Relaxed structures from a DFT study of Y on Ni's site at the 1/2⟨110⟩ edge dislocation in Ni (Fm-3m)

They can include metastable forms and reference structures, such as a clean host or a free molecule. Learned potentials proposed many of the starting structures, and made any amorphous part.

The defect in the dipole's cell (Ni743Y, net moment 475.2 μB), relaxed in RPBE with the first 500 atoms held:
744
Lattice="39.1815 0 0 0.065 24.6281 2.177 0 0 8.7077" pbc="T T T"
Ni 5.108 1.244 0.644
Ni 7.734 1.296 0.631
Ni 10.379 1.299 0.629
Ni 13.014 1.258 0.639
Ni 31.193 6.863 0.636
Ni 33.701 6.915 0.635
Ni 36.202 7.001 0.634
Ni 38.684 7.111 0.64
Ni 26.06 0.731 0.725
Ni 28.665 0.705 0.728
Ni 31.269 0.728 0.726
Ni 23.46 0.802 0.715
Ni 33.866 0.796 0.716
Ni 20.858 0.911 0.698
Ni 36.464 0.9 0.699
Ni 18.248 1.038 0.679
Ni 39.068 1.021 0.682
Ni 2.495 1.144 0.663
Ni 15.633 1.165 0.658
Ni 1.95 7.242 0.672
Ni 16.267 7.271 0.694
Ni 4.35 7.377 0.751
Ni 13.881 7.39 0.792
Ni 6.726 7.414 0.866
Ni 9.112 7.386 0.933
Ni 11.504 7.396 0.901
Ni 17.029 3.124 1.344
Ni 3.725 3.226 1.322
Ni 14.4 3.247 1.309
Ni 6.372 3.305 1.284
Ni 9.052 3.316 1.261
Ni 11.738 3.307 1.273
Ni 24.807 2.797 1.403
Ni 27.382 2.752 1.409
Ni 29.956 2.751 1.409
Ni 32.53 2.794 1.404
Ni 22.227 2.881 1.39
Ni 35.106 2.874 1.392
Ni 19.637 2.994 1.37
Ni 37.691 2.981 1.375
Ni 1.107 3.103 1.352
Ni 32.411 8.943 1.363
Ni 34.887 9.013 1.372
Ni 37.35 9.117 1.386
Ni 0.614 9.246 1.412
Ni 34.765 15.207 1.408
Ni 3.046 9.382 1.454
Ni 15.171 9.404 1.471
Ni 5.475 9.473 1.51
Ni 12.743 9.474 1.529
Ni 37.196 15.342 1.452
Ni 0.458 15.472 1.48
Ni 2.919 15.581 1.495
Ni 5.393 15.655 1.505
Ni 7.874 15.692 1.512
Ni 10.355 15.694 1.513
Ni 12.835 15.663 1.506
Ni 7.901 9.487 1.557
Ni 10.321 9.48 1.565
Ni 7.706 5.32 1.839
Ni 10.4 5.315 1.826
Ni 4.979 5.29 1.928
Ni 13.115 5.297 1.888
Ni 18.449 5.08 2.047
Ni 2.304 5.186 2.016
Ni 15.824 5.208 1.991
Ni 26.131 4.813 2.101
Ni 28.675 4.793 2.104
Ni 31.219 4.811 2.102
Ni 23.583 4.872 2.093
Ni 33.765 4.868 2.095
Ni 21.026 4.964 2.076
Ni 36.318 4.956 2.081
Ni 38.884 5.065 2.058
Ni 33.618 11.035 2.101
Ni 36.073 11.129 2.122
Ni 38.519 11.255 2.146
Ni 6.521 23.87 2.143
Ni 9.123 23.899 2.14
Ni 11.729 23.88 2.143
Ni 1.777 11.389 2.175
Ni 4.22 11.498 2.208
Ni 13.998 11.509 2.219
Ni 6.668 11.551 2.242
Ni 35.863 17.345 2.189
Ni 38.304 17.478 2.225
Ni 1.602 17.592 2.234
Ni 4.101 17.68 2.233
Ni 6.608 17.737 2.232
Ni 11.627 17.743 2.233
Ni 9.118 17.758 2.233
Ni 30.05 23.306 2.238
Ni 32.679 23.351 2.227
Ni 35.293 23.446 2.207
Ni 37.903 23.568 2.189
Ni 1.325 23.69 2.171
Ni 16.931 23.709 2.169
Ni 3.924 23.797 2.155
Ni 14.329 23.814 2.152
Ni 9.111 11.559 2.261
Ni 11.552 11.55 2.251
Ni 1.19 1.083 2.85
Ni 16.941 1.103 2.846
Ni 3.801 1.199 2.83
Ni 14.324 1.217 2.825
Ni 6.419 1.277 2.813
Ni 9.055 1.302 2.806
Ni 11.7 1.285 2.81
Ni 29.938 6.85 2.813
Ni 32.447 6.885 2.813
Ni 34.953 6.954 2.812
Ni 37.446 7.053 2.812
Ni 0.732 7.174 2.829
Ni 17.476 7.196 2.843
Ni 34.812 13.142 2.85
Ni 27.362 0.712 2.904
Ni 29.968 0.711 2.905
Ni 24.76 0.761 2.898
Ni 32.568 0.757 2.899
Ni 35.164 0.845 2.885
Ni 22.16 0.853 2.884
Ni 19.554 0.973 2.865
Ni 37.765 0.959 2.868
Ni 3.156 7.313 2.882
Ni 15.07 7.342 2.914
Ni 37.253 13.266 2.881
Ni 0.512 13.399 2.909
Ni 2.961 13.516 2.931
Ni 5.305 19.762 2.947
Ni 7.85 19.805 2.942
Ni 10.393 19.809 2.942
Ni 12.938 19.773 2.947
Ni 5.539 7.412 2.986
Ni 12.693 7.405 3.028
Ni 5.42 13.593 2.951
Ni 7.882 13.627 2.967
Ni 10.342 13.628 2.97
Ni 12.802 13.6 2.956
Ni 36.792 19.465 3.01
Ni 0.195 19.583 2.977
Ni 2.755 19.685 2.958
Ni 7.917 7.398 3.088
Ni 10.31 7.385 3.107
Ni 34.149 19.347 3.078
Ni 7.709 3.316 3.446
Ni 10.396 3.313 3.439
Ni 38.988 3.041 3.541
Ni 18.335 3.058 3.535
Ni 2.413 3.166 3.515
Ni 15.718 3.189 3.505
Ni 5.044 3.275 3.48
Ni 13.074 3.287 3.467
Ni 33.65 8.973 3.544
Ni 28.669 2.746 3.586
Ni 23.518 2.835 3.574
Ni 26.095 2.769 3.584
Ni 31.243 2.767 3.585
Ni 33.817 2.83 3.576
Ni 20.934 2.935 3.558
Ni 36.397 2.925 3.561
Ni 36.121 9.061 3.555
Ni 38.576 9.179 3.574
Ni 1.832 9.315 3.608
Ni 35.98 15.273 3.609
Ni 38.416 15.409 3.645
Ni 3.975 21.765 3.647
Ni 6.55 21.832 3.638
Ni 11.697 21.841 3.638
Ni 14.274 21.78 3.647
Ni 9.123 21.859 3.636
Ni 4.26 9.437 3.658
Ni 13.957 9.45 3.677
Ni 6.689 9.487 3.714
Ni 9.111 9.482 3.743
Ni 11.531 9.481 3.729
Ni 1.686 15.53 3.666
Ni 4.155 15.623 3.677
Ni 6.633 15.678 3.686
Ni 9.115 15.697 3.69
Ni 11.595 15.683 3.687
Ni 32.739 21.32 3.747
Ni 35.373 21.423 3.711
Ni 37.983 21.548 3.684
Ni 1.394 21.666 3.663
Ni 9.055 5.318 4.001
Ni 11.751 5.312 4.023
Ni 6.346 5.315 4.052
Ni 14.48 5.262 4.12
Ni 19.742 5.019 4.241
Ni 37.598 5.008 4.248
Ni 0.997 5.125 4.218
Ni 17.145 5.144 4.201
Ni 3.63 5.245 4.156
Ni 24.858 4.838 4.275
Ni 27.404 4.798 4.28
Ni 29.947 4.797 4.28
Ni 32.491 4.835 4.277
Ni 22.306 4.915 4.263
Ni 35.04 4.909 4.266
Ni 34.847 11.077 4.288
Ni 37.297 11.19 4.31
Ni 0.557 11.322 4.337
Ni 34.66 17.274 4.329
Ni 2.625 23.747 4.339
Ni 5.222 23.839 4.325
Ni 15.63 23.765 4.337
Ni 7.821 23.89 4.318
Ni 10.426 23.895 4.318
Ni 13.029 23.852 4.323
Ni 2.998 11.449 4.368
Ni 5.444 11.532 4.402
Ni 12.774 11.536 4.413
Ni 7.89 11.559 4.431
Ni 10.331 11.557 4.436
Ni 37.078 17.414 4.389
Ni 0.359 17.538 4.409
Ni 2.849 17.64 4.411
Ni 5.354 17.713 4.409
Ni 12.881 17.723 4.41
Ni 7.863 17.752 4.409
Ni 10.373 17.755 4.41
Ni 31.367 23.322 4.411
Ni 33.986 23.393 4.394
Ni 36.598 23.506 4.375
Ni 18.234 23.647 4.355
Ni 39.206 23.63 4.357
Ni 18.248 1.038 5.032
Ni 39.068 1.021 5.036
Ni 2.495 1.144 5.017
Ni 5.109 1.244 4.998
Ni 15.633 1.165 5.012
Ni 7.734 1.296 4.985
Ni 10.379 1.299 4.983
Ni 13.014 1.258 4.993
Ni 31.193 6.863 4.99
Ni 33.701 6.915 4.989
Ni 36.202 7.001 4.988
Ni 38.684 7.111 4.994
Ni 1.95 7.242 5.026
Ni 16.267 7.271 5.048
Ni 36.033 13.2 5.043
Ni 26.06 0.731 5.079
Ni 28.665 0.706 5.082
Ni 31.269 0.728 5.08
Ni 23.46 0.802 5.069
Ni 33.866 0.796 5.069
Ni 20.858 0.911 5.052
Ni 36.464 0.9 5.053
Ni 4.35 7.376 5.105
Ni 13.881 7.39 5.146
Ni 38.473 13.333 5.073
Ni 1.735 13.461 5.097
Ni 4.189 13.56 5.118
Ni 6.651 13.615 5.137
Ni 9.112 13.63 5.148
Ni 11.572 13.618 5.142
Ni 1.477 19.636 5.143
Ni 4.031 19.727 5.128
Ni 14.212 19.741 5.128
Ni 6.578 19.788 5.12
Ni 9.122 19.812 5.119
Ni 11.665 19.796 5.121
Ni 6.726 7.414 5.22
Ni 35.48 19.403 5.214
Ni 38.089 19.525 5.168
Ni 9.112 7.386 5.287
Ni 11.504 7.395 5.255
Ni 6.372 3.305 5.638
Ni 9.051 3.316 5.615
Ni 11.738 3.307 5.626
Ni 22.227 2.881 5.744
Ni 35.106 2.874 5.746
Ni 19.637 2.994 5.724
Ni 37.691 2.981 5.728
Ni 1.107 3.103 5.706
Ni 17.029 3.124 5.698
Ni 3.725 3.226 5.675
Ni 14.4 3.247 5.663
Ni 32.411 8.943 5.716
Ni 34.887 9.013 5.726
Ni 37.35 9.117 5.739
Ni 24.807 2.797 5.757
Ni 27.382 2.752 5.762
Ni 29.956 2.751 5.763
Ni 32.53 2.794 5.758
Ni 0.614 9.246 5.765
Ni 3.046 9.382 5.808
Ni 15.171 9.404 5.825
Ni 34.765 15.207 5.761
Ni 37.196 15.342 5.806
Ni 0.458 15.472 5.834
Ni 2.919 15.581 5.849
Ni 0.1 21.609 5.85
Ni 2.686 21.719 5.832
Ni 15.564 21.736 5.831
Ni 5.263 21.803 5.819
Ni 12.985 21.815 5.818
Ni 7.837 21.851 5.813
Ni 10.41 21.855 5.814
Ni 5.475 9.473 5.864
Ni 7.901 9.487 5.911
Ni 10.321 9.48 5.919
Ni 12.743 9.474 5.883
Ni 5.393 15.655 5.858
Ni 7.874 15.692 5.866
Ni 10.355 15.694 5.867
Ni 12.835 15.663 5.86
Ni 34.06 21.365 5.905
Ni 36.681 21.485 5.874
Ni 7.706 5.32 6.193
Ni 10.4 5.315 6.18
Ni 13.115 5.297 6.241
Ni 15.824 5.208 6.345
Ni 4.98 5.29 6.282
Ni 23.583 4.872 6.447
Ni 33.765 4.868 6.449
Ni 21.026 4.964 6.43
Ni 36.318 4.956 6.435
Ni 18.449 5.08 6.401
Ni 38.884 5.065 6.412
Ni 2.304 5.186 6.37
Ni 26.131 4.813 6.455
Ni 28.675 4.793 6.458
Ni 31.219 4.811 6.456
Ni 33.618 11.035 6.455
Ni 36.073 11.129 6.476
Ni 38.519 11.255 6.5
Ni 1.777 11.389 6.529
Ni 35.863 17.345 6.543
Ni 37.903 23.568 6.542
Ni 1.325 23.69 6.525
Ni 16.931 23.709 6.523
Ni 3.924 23.797 6.508
Ni 14.329 23.814 6.506
Ni 6.521 23.87 6.497
Ni 9.123 23.899 6.494
Ni 11.729 23.88 6.496
Ni 4.22 11.498 6.562
Ni 13.998 11.509 6.572
Ni 6.668 11.551 6.596
Ni 9.111 11.559 6.614
Ni 11.552 11.55 6.605
Ni 38.304 17.478 6.579
Ni 1.602 17.592 6.588
Ni 4.101 17.68 6.587
Ni 6.608 17.737 6.586
Ni 11.627 17.743 6.587
Ni 9.118 17.758 6.587
Ni 30.05 23.306 6.592
Ni 32.679 23.351 6.581
Ni 35.293 23.446 6.561
Ni 35.164 0.845 7.239
Ni 22.16 0.853 7.238
Ni 19.554 0.973 7.219
Ni 37.765 0.959 7.222
Ni 1.19 1.083 7.204
Ni 16.941 1.103 7.2
Ni 3.801 1.199 7.184
Ni 14.324 1.217 7.179
Ni 6.419 1.277 7.167
Ni 9.056 1.302 7.16
Ni 11.699 1.285 7.164
Ni 29.938 6.85 7.167
Ni 32.447 6.885 7.167
Ni 34.953 6.954 7.166
Ni 37.446 7.053 7.167
Ni 0.732 7.174 7.183
Ni 17.476 7.196 7.197
Ni 3.156 7.313 7.236
Ni 34.812 13.142 7.204
Ni 37.253 13.266 7.235
Ni 27.362 0.712 7.258
Ni 29.968 0.711 7.259
Ni 24.76 0.761 7.252
Ni 32.568 0.757 7.253
Ni 15.07 7.342 7.268
Ni 5.539 7.412 7.34
Ni 0.512 13.399 7.263
Ni 2.961 13.516 7.285
Ni 5.42 13.593 7.305
Ni 7.882 13.627 7.321
Ni 10.342 13.628 7.324
Ni 12.802 13.6 7.31
Ni 0.195 19.583 7.331
Ni 2.755 19.685 7.312
Ni 5.305 19.762 7.3
Ni 7.85 19.805 7.296
Ni 10.393 19.809 7.296
Ni 12.938 19.773 7.301
Ni 7.917 7.398 7.442
Ni 12.694 7.405 7.382
Ni 34.149 19.347 7.432
Ni 36.792 19.465 7.364
Ni 10.31 7.385 7.461
Ni 5.044 3.275 7.834
Ni 7.709 3.316 7.8
Ni 10.396 3.314 7.793
Ni 13.074 3.287 7.821
Ni 28.669 2.746 7.94
Ni 23.518 2.835 7.928
Ni 26.095 2.769 7.938
Ni 31.243 2.767 7.939
Ni 33.817 2.83 7.93
Ni 20.934 2.935 7.912
Ni 36.397 2.925 7.915
Ni 38.988 3.041 7.895
Ni 18.335 3.058 7.889
Ni 2.413 3.167 7.869
Ni 15.718 3.19 7.859
Ni 33.65 8.973 7.898
Ni 36.121 9.061 7.909
Ni 38.576 9.179 7.928
Ni 1.832 9.315 7.962
Ni 4.26 9.437 8.012
Ni 13.957 9.45 8.031
Ni 35.98 15.273 7.963
Ni 38.416 15.409 7.999
Ni 1.686 15.53 8.02
Ni 4.155 15.623 8.031
Ni 6.633 15.678 8.04
Ni 9.115 15.697 8.045
Ni 11.595 15.683 8.042
Ni 37.984 21.548 8.038
Ni 1.394 21.666 8.017
Ni 3.975 21.765 8.001
Ni 6.55 21.832 7.992
Ni 11.697 21.841 7.992
Ni 14.274 21.78 8.001
Ni 9.123 21.859 7.99
Ni 6.689 9.487 8.068
Ni 9.111 9.482 8.098
Ni 11.531 9.481 8.083
Ni 32.739 21.32 8.101
Ni 35.373 21.423 8.065
Ni 6.346 5.315 8.406
Ni 9.054 5.318 8.355
Ni 11.751 5.312 8.377
Ni 3.63 5.245 8.51
Ni 14.48 5.262 8.474
Ni 24.858 4.838 8.629
Ni 27.404 4.798 8.634
Ni 29.947 4.797 8.635
Ni 32.491 4.835 8.631
Ni 22.306 4.915 8.617
Ni 35.04 4.909 8.62
Ni 19.742 5.019 8.595
Ni 37.598 5.008 8.602
Ni 0.997 5.125 8.572
Ni 17.145 5.144 8.556
Ni 34.847 11.077 8.642
Ni 37.297 11.19 8.664
Ni 0.557 11.322 8.691
Ni 2.998 11.449 8.722
Ni 34.66 17.274 8.683
Ni 37.078 17.414 8.743
Ni 33.986 23.393 8.749
Ni 36.598 23.506 8.729
Ni 18.234 23.647 8.709
Ni 39.206 23.63 8.711
Ni 2.625 23.747 8.694
Ni 5.222 23.839 8.679
Ni 15.63 23.765 8.691
Ni 7.821 23.89 8.672
Ni 10.426 23.895 8.672
Ni 13.029 23.852 8.677
Ni 5.444 11.532 8.757
Ni 12.774 11.536 8.767
Ni 7.89 11.559 8.785
Ni 10.331 11.557 8.79
Ni 0.359 17.538 8.763
Ni 2.85 17.64 8.765
Ni 5.354 17.713 8.763
Ni 12.881 17.723 8.764
Ni 7.863 17.752 8.763
Ni 10.373 17.755 8.764
Ni 31.367 23.322 8.765
Ni 36.033 13.2 9.397
Ni 38.473 13.333 9.427
Ni 1.735 13.461 9.452
Ni 4.189 13.56 9.472
Ni 6.651 13.615 9.491
Ni 9.112 13.63 9.502
Ni 11.572 13.618 9.496
Ni 38.089 19.525 9.522
Ni 1.477 19.636 9.497
Ni 4.031 19.727 9.482
Ni 14.212 19.741 9.482
Ni 6.578 19.788 9.475
Ni 9.121 19.812 9.473
Ni 11.665 19.796 9.475
Ni 35.48 19.403 9.569
Ni 36.681 21.485 10.228
Ni 0.1 21.609 10.204
Ni 2.686 21.719 10.186
Ni 15.564 21.736 10.185
Ni 5.263 21.803 10.173
Ni 12.985 21.815 10.173
Ni 7.837 21.851 10.168
Ni 10.41 21.855 10.168
Ni 34.06 21.365 10.259
Ni 28.684 6.846 0.636
Ni 23.667 6.91 0.64
Ni 26.175 6.86 0.639
Ni 21.169 7.002 0.639
Ni 18.697 7.126 0.649
Ni 24.972 8.93 1.371
Ni 27.451 8.911 1.358
Ni 29.931 8.91 1.355
Ni 22.495 9 1.383
Ni 20.039 9.129 1.394
Ni 17.598 9.266 1.422
Ni 32.346 15.127 1.351
Ni 25.113 15.114 1.454
Ni 22.572 15.224 1.5
Ni 20.164 15.36 1.457
Ni 17.737 15.491 1.483
Ni 15.293 15.596 1.496
Ni 28.716 17.223 1.933
Ni 23.934 17.221 2.045
Ni 26.329 17.206 1.979
Ni 31.1 17.197 1.988
Ni 23.774 10.989 2.141
Ni 26.234 10.987 2.087
Ni 28.697 10.973 2.074
Ni 31.158 10.985 2.081
Ni 21.323 11.137 2.128
Ni 18.876 11.268 2.148
Ni 33.472 17.218 2.103
Ni 16.439 11.408 2.18
Ni 21.519 17.379 2.167
Ni 19.088 17.498 2.227
Ni 16.619 17.612 2.237
Ni 14.128 17.695 2.235
Ni 27.411 23.315 2.238
Ni 24.777 23.367 2.224
Ni 22.149 23.465 2.211
Ni 19.533 23.59 2.191
Ni 24.921 6.881 2.817
Ni 27.429 6.85 2.813
Ni 22.416 6.953 2.817
Ni 19.929 7.063 2.817
Ni 27.485 13.046 2.784
Ni 29.926 13.044 2.785
Ni 25.037 13.054 2.849
Ni 32.369 13.066 2.813
Ni 22.582 13.138 2.877
Ni 20.138 13.27 2.876
Ni 17.7 13.413 2.906
Ni 15.255 13.53 2.932
Ni 20.634 19.487 3.036
Ni 18.047 19.604 2.986
Ni 15.486 19.704 2.961
Ni 23.308 19.361 3.094
Ni 26.042 19.31 3.167
Ni 28.725 19.29 3.216
Ni 31.427 19.289 3.182
Ni 26.211 8.921 3.54
Ni 28.693 8.905 3.531
Ni 31.173 8.921 3.534
Ni 26.331 15.125 3.509
Ni 28.726 15.124 3.477
Ni 31.135 15.117 3.5
Ni 23.733 8.96 3.56
Ni 21.265 9.066 3.562
Ni 18.813 9.192 3.58
Ni 16.383 9.338 3.62
Ni 23.851 15.163 3.551
Ni 33.556 15.157 3.556
Ni 21.36 15.282 3.601
Ni 18.955 15.424 3.646
Ni 16.521 15.547 3.665
Ni 14.064 15.634 3.678
Ni 24.718 21.345 3.737
Ni 22.069 21.431 3.716
Ni 19.447 21.567 3.693
Ni 16.854 21.686 3.665
Ni 27.392 21.301 3.777
Ni 30.072 21.289 3.778
Ni 27.512 17.221 4.123
Ni 29.906 17.214 4.125
Ni 25.12 17.231 4.175
Ni 32.283 17.191 4.22
Ni 25.008 10.999 4.288
Ni 27.473 10.972 4.251
Ni 29.931 10.973 4.251
Ni 32.39 11.004 4.267
Ni 22.545 11.075 4.306
Ni 20.091 11.192 4.309
Ni 17.654 11.338 4.34
Ni 22.722 17.271 4.269
Ni 15.217 11.465 4.375
Ni 20.316 17.425 4.386
Ni 17.861 17.556 4.411
Ni 15.378 17.656 4.412
Ni 26.091 23.335 4.407
Ni 28.732 23.306 4.416
Ni 23.463 23.406 4.39
Ni 20.846 23.516 4.375
Ni 28.685 6.843 4.989
Ni 23.668 6.91 4.993
Ni 26.176 6.858 4.99
Ni 21.168 7.001 4.99
Ni 18.695 7.122 5.001
Ni 26.275 13.042 4.982
Ni 28.712 13.041 4.957
Ni 31.15 13.049 4.973
Ni 23.81 13.108 5.041
Ni 33.593 13.095 5.008
Ni 21.346 13.188 5.045
Ni 18.914 13.341 5.069
Ni 16.476 13.476 5.096
Ni 14.027 13.57 5.12
Ni 16.767 19.655 5.149
Ni 21.983 19.4 5.235
Ni 19.343 19.54 5.182
Ni 32.794 19.307 5.308
Ni 24.717 19.388 5.29
Ni 27.386 19.297 5.383
Ni 30.073 19.287 5.386
Ni 25.118 15.149 5.606
Ni 24.973 8.924 5.723
Ni 27.458 8.897 5.708
Ni 29.935 8.907 5.708
Ni 22.495 8.996 5.732
Ni 20.03 9.111 5.743
Ni 27.525 15.12 5.658
Ni 29.933 15.118 5.656
Ni 32.346 15.126 5.702
Ni 22.584 15.214 5.654
Ni 17.595 9.264 5.775
Ni 20.171 15.343 5.802
Ni 17.74 15.487 5.83
Ni 15.294 15.595 5.848
Ni 26.066 21.337 5.942
Ni 31.41 21.296 5.942
Ni 23.389 21.393 5.901
Ni 20.763 21.49 5.876
Ni 18.152 21.625 5.854
Ni 28.733 21.293 5.96
Ni 26.299 17.201 6.338
Ni 28.708 17.222 6.286
Ni 31.097 17.195 6.341
Ni 23.921 17.376 6.343
Ni 26.26 10.937 6.431
Ni 28.707 10.966 6.426
Ni 31.161 10.983 6.435
Ni 23.775 10.999 6.461
Ni 21.297 11.079 6.47
Ni 18.869 11.263 6.502
Ni 16.436 11.406 6.534
Ni 33.47 17.217 6.455
Ni 21.539 17.319 6.534
Ni 19.54 23.58 6.541
Ni 19.096 17.489 6.577
Ni 16.623 17.609 6.589
Ni 14.13 17.695 6.588
Ni 27.415 23.32 6.593
Ni 24.775 23.368 6.577
Ni 22.152 23.46 6.559
Ni 25.081 12.966 7.148
Ni 27.504 13.032 7.14
Ni 29.936 13.039 7.138
Ni 27.431 6.845 7.167
Ni 22.416 6.949 7.169
Ni 24.921 6.878 7.17
Ni 19.927 7.057 7.171
Ni 22.541 13.03 7.186
Ni 32.373 13.065 7.167
Ni 20.126 13.261 7.233
Ni 17.693 13.41 7.259
Ni 15.251 13.529 7.286
Ni 18.054 19.599 7.338
Ni 15.488 19.703 7.314
Ni 20.66 19.469 7.379
Ni 26.042 19.347 7.51
Ni 31.428 19.288 7.535
Ni 23.326 19.424 7.45
Ni 28.73 19.293 7.57
Ni 26.4 15.121 7.841
Ni 28.766 15.121 7.83
Ni 26.213 8.908 7.895
Ni 28.691 8.905 7.886
Ni 31.172 8.921 7.89
Ni 21.262 9.049 7.918
Ni 23.733 8.955 7.906
Ni 18.816 9.194 7.936
Ni 31.148 15.117 7.855
Y 23.845 15.203 7.908
Ni 33.559 15.156 7.91
Ni 16.384 9.339 7.976
Ni 21.286 15.29 7.978
Ni 18.913 15.427 8
Ni 16.508 15.547 8.019
Ni 14.062 15.635 8.032
Ni 19.455 21.56 8.039
Ni 16.857 21.684 8.017
Ni 27.399 21.308 8.135
Ni 30.074 21.291 8.133
Ni 24.722 21.362 8.104
Ni 22.063 21.456 8.068
Ni 27.538 17.218 8.47
Ni 29.919 17.218 8.479
Ni 25.008 10.976 8.634
Ni 27.466 10.976 8.61
Ni 29.927 10.975 8.607
Ni 32.388 11.004 8.622
Ni 32.289 17.192 8.574
Ni 25.181 17.358 8.574
Ni 22.543 11.044 8.656
Ni 20.1 11.2 8.669
Ni 17.659 11.34 8.695
Ni 15.219 11.465 8.73
Ni 20.291 17.43 8.738
Ni 22.689 17.443 8.687
Ni 23.461 23.413 8.747
Ni 20.841 23.526 8.729
Ni 17.85 17.56 8.766
Ni 15.373 17.658 8.766
Ni 26.094 23.337 8.763
Ni 28.735 23.308 8.772
Ni 28.704 13.044 9.313
Ni 26.248 13.065 9.325
Ni 31.147 13.05 9.328
Ni 23.808 12.997 9.437
Ni 33.591 13.096 9.363
Ni 21.377 13.218 9.392
Ni 18.924 13.346 9.423
Ni 16.48 13.477 9.45
Ni 14.029 13.57 9.475
Ni 19.337 19.548 9.535
Ni 16.764 19.657 9.502
Ni 21.938 19.497 9.617
Ni 27.375 19.294 9.73
Ni 30.072 19.289 9.741
Ni 32.792 19.308 9.663
Ni 24.638 19.375 9.689
Ni 27.52 15.124 10.016
Ni 29.931 15.12 10.017
Ni 20.74 21.522 10.241
Ni 18.148 21.63 10.207
Ni 26.057 21.32 10.294
Ni 28.73 21.291 10.314
Ni 31.41 21.297 10.296
Ni 23.383 21.408 10.267
